Relaxed surfaces of RbNbSSe (P63mc)

Miller indices refer to the conventional cell with roughly a = 3.6 Å, c = 16.5 Å. A slab's termination, or an adsorbate's site, needn't be the most stable one. Unless it was free, the lattice is the bulk crystal's, which may come from another functional.

A (0001) slab (4 Nb, 4 Rb, 4 S and 4 Se atoms), relaxed in r2SCAN+rVV10 with the first 8 atoms held:
16
Lattice="3.5366 0 0 0 6.1256 0 0 0 32.3614" pbc="T T F"
Se 0 2.042 13.553
Se 1.768 5.105 13.553
Rb 0 0 16.181
Rb 1.768 3.063 16.181
S 1.768 1.021 18.633
S 0 4.084 18.633
Nb 0 0 20.134
Nb 1.768 3.063 20.134
Rb 0 6.091 8.071
S 0 2.053 10.405
S 1.768 5.097 10.429
Nb 0 0.011 11.904
Nb 1.768 3.051 11.894
Se 1.768 1.001 21.784
Se 0 4.101 21.766
Rb 1.768 3.085 24.257

A (10-10) slab (8 Nb, 8 Rb, 8 S and 8 Se atoms), relaxed in r2SCAN+rVV10 with the first 12 atoms held:
32
Lattice="3.5366 0 0 0 16.4614 0 0 0 27.1303" pbc="T T F"
Rb 0 0.013 12.034
Nb 0 3.966 12.034
Rb 0 8.244 12.034
Nb 0 12.197 12.034
S 1.768 2.465 13.055
Se 1.768 5.616 13.055
S 0 10.696 14.076
Se 0 13.846 14.076
Rb 1.768 0.013 15.097
Nb 1.768 3.966 15.097
Rb 1.768 8.244 15.097
Nb 1.768 12.197 15.097
Se 0 13.481 7.848
Rb 1.768 7.898 7.856
Rb 1.768 16.186 8.273
S 0 10.345 8.371
Nb 1.768 11.984 9.082
Nb 1.768 3.908 9.451
Se 0 5.714 9.925
S 0 2.283 9.985
Se 1.768 13.829 10.942
S 1.768 10.672 11.169
S 0 2.441 15.961
Se 0 5.598 16.189
S 1.768 10.514 17.145
Se 1.768 13.945 17.205
Nb 0 12.139 17.679
Nb 0 3.753 18.048
S 1.768 2.115 18.76
Rb 0 7.955 18.857
Se 1.768 5.251 19.282
Rb 0 16.129 19.275

A (0001) slab (2 Nb, 2 Rb, 2 S and 2 Se atoms), relaxed in r2SCAN+rVV10 with the first 3 atoms held:
8
Lattice="3.5366 0 0 -1.7683 3.0628 0 0 0 29.7334" pbc="T T F"
Nb 0 0 11.903
Se 0 2.042 13.553
Rb 0 0 16.181
Rb 0 0 7.986
S 0 2.042 10.397
S 1.768 1.021 18.613
Nb 0 0 20.124
Se 1.768 1.021 21.751

A (10-12) slab (8 Nb, 8 Rb, 8 S and 8 Se atoms), relaxed in r2SCAN+rVV10 with the first 12 atoms held:
32
Lattice="3.5366 0 0 0 17.5642 0 0 0 27.382" pbc="T T F"
S 0 9.312 12.211
Rb 1.768 6.658 12.312
Rb 0 15.44 12.312
Se 0 3.839 12.353
Se 0 12.265 13.31
Nb 0 1.58 13.691
Nb 1.768 10.363 13.691
S 1.768 17.382 14.124
S 1.768 8.244 15.081
Se 1.768 2.771 15.223
Rb 0 5.59 15.183
Rb 1.768 14.372 15.183
S 1.768 1.841 8.371
Nb 0 3.544 8.375
Rb 0 7.941 8.605
Rb 1.768 16.43 9.082
Se 1.768 5.055 9.469
S 1.768 10.297 9.502
Se 1.768 13.354 10.396
Nb 1.768 2.649 10.792
Nb 0 11.415 10.865
S 0 0.859 11.24
Se 1.768 11.219 16.211
Nb 1.768 0.502 16.523
Nb 0 9.292 16.609
S 0 16.271 16.9
S 0 7.037 17.885
Se 0 1.645 18.079
Rb 0 13.345 18.416
Rb 1.768 4.268 18.771
Nb 1.768 8.347 18.993
Se 0 10.194 19.176
